Relaxed point defects in BN2AlSi38C38 (Pm)

Each is one defect in a periodic cell, named by the atoms that it adds and removes. Nearby atoms may have rearranged, and its site needn't be the most stable one. Unless it was free, the lattice is the bulk crystal's, which may come from another functional.

Sc in place of one Si atom (Al2B2C76N4ScSi75, charge -1), loosely relaxed in r2SCAN:
160
Lattice="-0.0011 0 10.0624 10.6156 0 0.0081 0 15.3161 0" pbc="T T T"
Si 2.606 1.512 0.033
Si 5.296 3.047 0.012
Si 2.658 4.584 0.011
Si 7.959 4.581 0.007
Si 5.312 6.124 0.005
Si 10.61 6.118 0.015
Si 2.652 7.658 0.003
Si 5.309 9.196 0.004
Si 2.656 10.733 0.003
Si 2.618 13.792 0.03
B 10.6 15.245 0.032
Si 5.293 15.31 0.006
N 0.053 15.071 1.669
C 7.755 1.529 1.827
C 0.097 3.24 1.824
C 2.633 1.574 1.89
C 5.274 3.08 1.902
C 2.677 4.635 1.898
C 7.957 4.595 1.898
C 5.317 6.138 1.896
C 10.608 6.166 1.905
C 2.656 7.665 1.892
C 7.963 7.668 1.896
C 0.001 9.2 1.89
C 5.31 9.194 1.895
C 2.66 10.707 1.893
C 7.965 10.724 1.893
C -0.001 12.231 1.887
C 5.328 12.253 1.895
C 2.68 13.705 1.881
C 7.981 13.801 1.893
C 5.262 15.295 1.893
Sc 9.767 1.453 2.434
Si 7.033 0.007 2.51
Si 4.386 1.531 2.51
Si 1.78 3.104 2.506
Si 7.047 3.056 2.511
Si 4.423 4.611 2.522
Si 9.741 4.611 2.515
Si 1.766 6.138 2.514
Si 7.082 6.128 2.518
Si 4.425 7.661 2.519
Si 9.73 7.676 2.524
Si 1.771 9.189 2.514
Si 7.077 9.196 2.519
Si 4.43 10.727 2.516
Si 9.73 10.723 2.52
Si 1.773 12.238 2.507
Si 7.092 12.265 2.514
Si 4.403 13.768 2.513
Si 9.766 13.781 2.485
Al 1.736 15.269 2.528
C 7.064 0.003 4.408
C 4.376 1.508 4.406
C 1.764 3.048 4.407
C 7.087 3.034 4.413
C 4.429 4.591 4.415
C 9.733 4.564 4.417
C 1.768 6.122 4.407
C 7.081 6.126 4.41
C 4.424 7.662 4.411
C 9.734 7.664 4.417
C 1.77 9.201 4.406
C 7.079 9.198 4.412
C 4.429 10.734 4.41
C 9.731 10.753 4.413
C 1.764 12.273 4.4
C 7.092 12.283 4.406
C 4.379 13.804 4.407
C 9.821 13.924 4.422
N 1.661 15.312 4.538
C 9.821 1.396 4.608
Si 5.298 0.002 5.031
Si 8.018 1.497 5.05
Si 5.302 3.04 5.035
Si 2.654 4.582 5.036
Si 7.962 4.578 5.03
Si 5.311 6.124 5.036
Si 10.613 6.109 5.039
Si 2.65 7.658 5.033
Si 7.963 7.66 5.036
Si -0.001 9.207 5.03
Si 5.308 9.197 5.036
Si 2.655 10.737 5.034
Si 7.961 10.739 5.033
Si 0 12.312 5.019
Si 5.305 12.278 5.034
Si 8.006 13.827 5.017
B 10.563 0.013 5.053
Si 2.605 1.517 5.06
Si 10.612 2.999 5.061
Si 2.609 13.802 5.063
C 5.296 -0.001 6.919
C 2.654 1.569 6.915
C 5.31 3.055 6.927
C 2.653 4.606 6.925
C 7.96 4.59 6.92
C 5.31 6.128 6.927
C 10.613 6.121 6.931
C 2.652 7.66 6.924
C 7.962 7.661 6.927
C -0.001 9.203 6.921
C 5.309 9.193 6.927
C 2.653 10.715 6.924
C 7.963 10.728 6.923
C 5.319 12.261 6.925
C 10.614 12.288 6.923
C 2.658 13.74 6.915
C 7.979 13.798 6.916
N 10.54 15.298 6.882
C 7.963 1.518 6.957
C 0.004 3.039 6.958
Si 4.399 1.528 7.544
Si 1.779 3.064 7.547
Si 4.424 4.59 7.549
Si 1.767 6.126 7.549
Si 1.77 9.19 7.545
Si 4.426 10.73 7.548
Si 9.73 10.743 7.547
Si 1.772 12.254 7.539
Si 7.088 12.268 7.544
Si 4.403 13.787 7.539
Si 7.061 15.313 7.55
Si 9.738 1.484 7.579
Si 7.078 3.056 7.552
Si 9.726 4.579 7.557
Si 7.08 6.122 7.55
Si 4.423 7.658 7.55
Si 9.731 7.66 7.552
Si 7.079 9.195 7.551
Si 9.736 13.823 7.555
Al 1.712 15.312 7.585
C 4.379 1.507 9.442
C 1.78 3.044 9.425
C 7.077 3.05 9.433
C 4.427 4.591 9.439
C 9.722 4.581 9.436
C 1.766 6.121 9.44
C 7.08 6.126 9.441
C 4.423 7.661 9.441
C 9.733 7.664 9.442
C 1.77 9.198 9.436
C 7.079 9.197 9.442
C 4.428 10.732 9.44
C 9.73 10.746 9.437
C 1.762 12.268 9.43
C 7.091 12.279 9.438
C 4.381 13.799 9.432
C 7.056 15.3 9.428
C 9.819 1.39 9.526
C 9.811 13.893 9.452
N 1.681 15.3 9.557
Si 7.957 1.498 10.062
Si 0.019 3.049 10.061
Si 7.963 7.66 10.067
Si -0.001 9.205 10.06
Si 7.961 10.736 10.064
Si 5.306 12.275 10.065
Si 10.613 12.292 10.061
Si 8.003 13.82 10.057

Sc in place of one Si atom (Al2B2C76N4ScSi75, charge +1), loosely relaxed in r2SCAN:
160
Lattice="-0.0011 0 10.0624 10.6156 0 0.0081 0 15.3161 0" pbc="T T T"
Si 5.281 0.002 0.015
Si 5.302 3.073 0.013
Si 2.648 4.6 0.015
Si 5.306 6.128 0.01
Si 10.607 6.119 0.013
Si 2.648 7.657 0.01
Si 7.958 7.659 0.008
Si 5.303 9.192 0.011
Si 10.612 9.203 0.008
Si 2.646 10.722 0.016
Si 5.302 12.262 0.007
Si 2.685 1.599 0.099
Si 2.68 13.728 0.097
N 0.673 0.072 0.898
C 7.844 1.528 1.825
C 0.073 3.167 1.839
C 2.725 1.636 1.933
C 5.322 3.091 1.901
C 2.673 4.634 1.901
C 7.97 4.601 1.89
C 5.317 6.138 1.899
C 10.613 6.145 1.903
C 2.656 7.663 1.899
C 7.963 7.665 1.899
C 0.008 9.195 1.893
C 5.309 9.193 1.901
C 2.656 10.702 1.906
C 7.97 10.721 1.898
C 0.013 12.257 1.893
C 5.337 12.252 1.9
C 2.726 13.664 1.924
C 7.989 13.817 1.88
C 5.28 15.304 1.903
Sc 9.904 1.269 2.3
Si 7.042 0.033 2.515
Si 4.449 1.566 2.54
Si 1.79 3.112 2.526
Si 7.092 3.068 2.508
Si 4.431 4.611 2.526
Si 9.738 4.59 2.515
Si 1.766 6.137 2.521
Si 7.082 6.126 2.522
Si 4.424 7.657 2.527
Si 9.727 7.658 2.528
Si 1.775 9.178 2.527
Si 7.073 9.181 2.528
Si 4.429 10.715 2.53
Si 9.724 10.688 2.534
Si 1.795 12.222 2.545
Si 7.076 12.225 2.533
Si 4.443 13.764 2.546
Al 1.905 15.295 2.492
Si 9.615 13.541 2.66
C 7.054 0.003 4.397
C 4.385 1.513 4.426
C 7.09 3.036 4.401
C 1.761 3.052 4.415
C 4.426 4.59 4.417
C 9.731 4.56 4.41
C 1.766 6.121 4.412
C 7.078 6.123 4.412
C 4.42 7.66 4.418
C 9.73 7.658 4.418
C 1.766 9.197 4.417
C 7.076 9.196 4.417
C 4.423 10.731 4.42
C 9.728 10.745 4.421
C 1.761 12.268 4.425
C 7.082 12.275 4.413
C 4.38 13.806 4.432
C 9.822 1.38 4.534
C 9.803 13.9 4.463
N 1.653 15.309 4.504
Si 5.291 0.009 5.046
Si 8.012 1.504 5.005
Si 10.605 2.996 5.028
Si 5.306 3.052 5.038
Si 2.652 4.588 5.044
Si 7.962 4.58 5.027
Si 5.308 6.123 5.041
Si 10.61 6.105 5.039
Si 2.649 7.653 5.043
Si 7.959 7.654 5.041
Si 5.304 9.19 5.044
Si 10.613 9.189 5.049
Si 7.954 10.725 5.046
Si 5.29 12.269 5.05
Si 7.949 13.826 5.033
B 10.553 0.024 5.051
Si 2.605 1.527 5.059
Si 2.654 10.723 5.052
Si 0.013 12.27 5.051
Si 2.604 13.803 5.072
N 10.505 15.303 6.848
C 5.277 0.001 6.929
C 7.927 1.521 6.907
C 2.638 1.565 6.931
C 10.605 3.035 6.94
C 5.295 3.062 6.927
C 2.641 4.604 6.932
C 7.953 4.592 6.918
C 5.301 6.128 6.931
C 10.605 6.12 6.93
C 2.645 7.66 6.932
C 7.954 7.661 6.93
C 5.3 9.194 6.934
C 10.606 9.203 6.938
C 2.641 10.719 6.939
C 7.953 10.729 6.932
C 5.299 12.26 6.936
C 10.601 12.288 6.94
C 2.636 13.753 6.943
C 7.94 13.798 6.908
Al 1.67 0.009 7.548
Si 7.037 0.009 7.537
Si 4.394 1.539 7.548
Si 9.679 1.513 7.493
Si 1.762 3.069 7.547
Si 7.061 3.068 7.534
Si 9.718 4.581 7.548
Si 7.064 12.255 7.546
Si 9.689 13.814 7.506
Si 4.412 4.597 7.553
Si 1.757 6.128 7.552
Si 7.071 6.124 7.552
Si 4.415 7.657 7.557
Si 9.722 7.655 7.555
Si 1.762 9.186 7.555
Si 7.069 9.188 7.556
Si 4.415 10.723 7.559
Si 9.718 10.734 7.56
Si 1.764 12.253 7.558
Si 4.394 13.79 7.551
C 9.71 1.426 9.407
C 4.396 1.524 9.445
C 1.768 3.036 9.435
C 7.062 3.068 9.419
C 4.414 4.596 9.444
C 9.722 4.574 9.433
C 1.759 6.125 9.442
C 7.074 6.128 9.443
C 4.417 7.663 9.447
C 9.726 7.666 9.446
C 1.762 9.199 9.445
C 7.073 9.199 9.447
C 7.074 12.267 9.441
C 4.388 13.798 9.445
C 9.731 13.897 9.394
C 7.032 15.306 9.423
C 4.415 10.733 9.451
C 9.727 10.763 9.451
C 1.753 12.283 9.454
N 1.777 0.005 9.822
B 10.234 0.008 9.875
Si 7.897 1.525 10.04
Si 0.003 3.039 10.049
Si 7.947 13.809 10.028
Si 7.958 4.591 10.065
Si 7.956 10.727 10.067
Si 10.6 12.32 10.056

Sc in place of one Si atom (Al2B2C76N4ScSi75, atomic moments summing to 0.6 μB), loosely relaxed in r2SCAN:
160
Lattice="-0.0011 0 10.0624 10.6156 0 0.0081 0 15.3161 0" pbc="T T T"
Si 2.608 1.508 0.03
Si 5.295 3.046 0.008
Si 2.661 4.587 0.007
Si 7.956 4.586 0.005
Si 5.311 6.126 0.004
Si 10.612 6.121 0.011
Si 2.653 7.659 0.002
Si 7.963 7.661 0.005
Si 5.309 9.195 0.004
Si 2.656 10.731 0.003
Si 2.619 13.79 0.029
B 10.606 15.242 0.035
Si 5.292 15.308 0.004
N 0.047 15.08 1.675
C 7.745 1.528 1.823
C 0.11 3.263 1.816
C 2.634 1.572 1.888
C 5.276 3.076 1.899
C 2.677 4.635 1.894
C 7.955 4.597 1.896
C 5.314 6.136 1.894
C 10.611 6.161 1.901
C 2.656 7.663 1.891
C 7.961 7.666 1.896
C 0.001 9.195 1.889
C 5.309 9.192 1.894
C 2.66 10.705 1.892
C 7.965 10.723 1.892
C 0 12.231 1.887
C 5.328 12.252 1.894
C 2.681 13.706 1.88
C 7.982 13.799 1.893
C 5.263 15.296 1.891
Sc 9.768 1.467 2.424
Si 4.388 1.53 2.513
Si 1.792 3.1 2.514
Si 7.046 3.065 2.518
Si 4.425 4.611 2.525
Si 9.729 4.621 2.525
Si 1.766 6.14 2.519
Si 7.077 6.132 2.52
Si 4.424 7.662 2.52
Si 9.725 7.676 2.527
Si 1.77 9.19 2.515
Si 7.076 9.196 2.52
Si 4.43 10.727 2.517
Si 9.729 10.723 2.522
Si 1.775 12.237 2.508
Si 7.091 12.263 2.516
Si 4.404 13.767 2.515
Si 9.766 13.78 2.489
Al 1.736 15.267 2.533
Si 7.032 15.314 2.516
C 7.065 0.002 4.409
C 4.377 1.508 4.406
C 1.764 3.048 4.409
C 7.088 3.033 4.415
C 4.429 4.589 4.415
C 9.732 4.565 4.419
C 1.768 6.121 4.409
C 7.08 6.126 4.41
C 4.423 7.661 4.411
C 9.733 7.663 4.417
C 1.77 9.2 4.405
C 7.079 9.198 4.411
C 4.429 10.733 4.409
C 9.732 10.753 4.412
C 1.765 12.273 4.399
C 7.094 12.282 4.406
C 4.38 13.804 4.408
C 9.823 13.925 4.422
N 1.66 15.313 4.538
C 9.822 1.396 4.606
Si 5.297 -0.001 5.033
Si 5.301 3.039 5.037
Si 2.655 4.583 5.039
Si 7.959 4.581 5.033
Si 5.31 6.124 5.037
Si 10.614 6.112 5.042
Si 2.651 7.659 5.034
Si 7.962 7.66 5.038
Si 0 9.207 5.032
Si 5.308 9.196 5.036
Si 2.655 10.735 5.034
Si 7.961 10.737 5.034
Si 0.001 12.31 5.02
Si 5.306 12.276 5.035
Si 8.008 13.823 5.019
B 10.567 0.011 5.053
Si 2.607 1.513 5.061
Si 8.014 1.497 5.051
Si 0 3.004 5.054
Si 2.61 13.801 5.064
C 2.654 1.569 6.915
C 5.309 3.055 6.928
C 2.652 4.606 6.927
C 7.959 4.59 6.921
C 5.309 6.127 6.926
C 10.612 6.121 6.932
C 2.651 7.659 6.924
C 7.961 7.661 6.927
C -0.001 9.202 6.921
C 5.308 9.193 6.926
C 2.653 10.715 6.924
C 7.963 10.728 6.923
C 5.319 12.261 6.925
C 10.614 12.288 6.923
C 2.658 13.74 6.915
C 7.98 13.798 6.917
C 5.297 15.314 6.919
N 10.54 15.3 6.88
C 7.964 1.518 6.957
C 0.003 3.039 6.957
Si 4.4 1.528 7.543
Si 1.78 3.063 7.545
Si 4.424 4.592 7.549
Si 1.767 6.128 7.549
Si 7.078 6.124 7.55
Si 1.769 9.191 7.546
Si 4.426 10.73 7.548
Si 9.73 10.743 7.548
Si 1.773 12.254 7.54
Si 7.087 12.267 7.544
Si 4.403 13.785 7.539
Si 7.062 15.311 7.549
Si 9.739 1.482 7.574
Si 7.077 3.059 7.55
Si 9.723 4.582 7.555
Si 4.422 7.659 7.55
Si 9.729 7.663 7.552
Si 7.078 9.196 7.551
Si 9.738 13.823 7.555
Al 1.712 15.31 7.584
C 4.38 1.506 9.441
C 1.782 3.043 9.425
C 7.077 3.05 9.433
C 4.428 4.591 9.438
C 9.719 4.584 9.435
C 1.766 6.121 9.44
C 7.079 6.127 9.44
C 4.423 7.661 9.44
C 9.731 7.664 9.442
C 1.769 9.198 9.435
C 7.078 9.197 9.441
C 4.428 10.731 9.439
C 9.73 10.746 9.437
C 1.763 12.268 9.43
C 7.092 12.278 9.437
C 4.382 13.798 9.432
C 7.057 15.299 9.428
C 9.819 1.39 9.527
C 9.813 13.895 9.453
N 1.68 15.301 9.558
Si 0.021 3.054 10.048
Si 7.955 1.499 10.054
Si -0.001 9.204 10.06
Si 7.961 10.734 10.064
Si -0.001 12.289 10.054
Si 5.306 12.272 10.065
Si 8.004 13.815 10.057
